Relaxed point defects in PaLuO4 (R-3m)

Each is one defect in a periodic cell, named by the atoms that it adds and removes. Nearby atoms may have rearranged, and its site needn't be the most stable one. Unless it was free, the lattice is the bulk crystal's, which may come from another functional.

One interstitial He atom (HeLu13O52Pa13), relaxed in r2SCAN with the lattice free:
79
Lattice="-5.7568 -5.5394 5.9719 -7.6757 2.2158 -5.9719 1.9189 -7.7552 -5.9719" pbc="T T T"
O -5.754 -5.552 -9.769
Lu -7.647 -6.666 -8.961
Lu -3.834 -6.651 -8.949
Lu -5.76 -3.33 -8.943
O -5.755 -7.756 -8.136
O -7.64 -4.414 -8.133
O -3.843 -4.438 -8.131
O -9.595 -9.982 -6.62
O -7.671 -6.651 -6.633
O -3.838 -6.651 -6.633
O 0.001 -6.649 -6.633
O -5.748 -3.324 -6.62
O -7.672 -0.004 -6.641
Pa -9.594 -7.767 -5.956
Pa -5.758 -7.758 -5.965
Pa -1.918 -7.758 -5.965
Pa -7.667 -4.43 -5.956
Pa -3.835 -4.433 -5.964
Pa -5.753 -1.11 -5.963
Pa -7.674 2.211 -5.964
O -7.674 -8.868 -5.297
O -3.844 -8.869 -5.296
O -5.754 -5.544 -5.287
O -1.916 -5.534 -5.296
O -7.673 -2.217 -5.297
O -3.832 -2.215 -5.291
O -9.593 -5.542 -5.248
O -7.678 -11.079 -3.793
O -9.585 -7.773 -3.794
O -5.76 -7.768 -3.796
O -1.918 -7.758 -3.821
O -7.666 -4.42 -3.794
O -3.829 -4.428 -3.797
O -0.005 -4.425 -3.796
O -9.582 -1.11 -3.796
O -5.756 -1.115 -3.793
Lu -7.679 -8.866 -2.979
Lu -3.865 -8.882 -2.989
Lu -9.593 -5.542 -2.979
Lu -5.75 -5.544 -2.971
Lu -1.917 -5.51 -2.989
Lu -7.672 -2.222 -2.979
Lu -3.837 -2.216 -2.978
O -5.755 -9.975 -2.164
O -1.917 -10.013 -2.161
O -11.507 -6.655 -2.162
O -7.673 -6.643 -2.162
O -3.871 -6.631 -2.161
O -9.6 -3.329 -2.162
O -5.75 -3.33 -2.159
O -1.92 -3.326 -2.164
O -3.837 -0.003 -2.163
He -1.918 -7.758 -1.573
O -7.675 -8.864 -0.669
O -3.839 -8.868 -0.661
O -9.593 -5.542 -0.657
O -1.919 -5.539 -0.661
O -7.676 -2.22 -0.669
O -3.836 -2.219 -0.661
O -5.762 -5.537 -0.648
Pa -5.754 -9.972 0.007
Pa -7.677 -6.648 0.009
Pa -3.844 -6.645 0.016
Pa -9.594 -3.329 0.009
Pa -5.758 -3.325 0.007
Pa -1.917 -3.328 0.007
O -3.839 -11.082 0.685
O -5.758 -7.757 0.675
O -11.512 -4.44 0.681
O -7.68 -4.432 0.681
O -3.836 -4.432 0.685
O -1.912 -1.116 0.676
O -7.671 -6.648 2.179
O -3.853 -6.65 2.178
O -5.765 -3.323 2.175
Lu -5.754 -7.754 2.993
Lu -7.677 -4.436 2.994
Lu -3.837 -4.429 3.001
O -5.756 -5.535 3.813
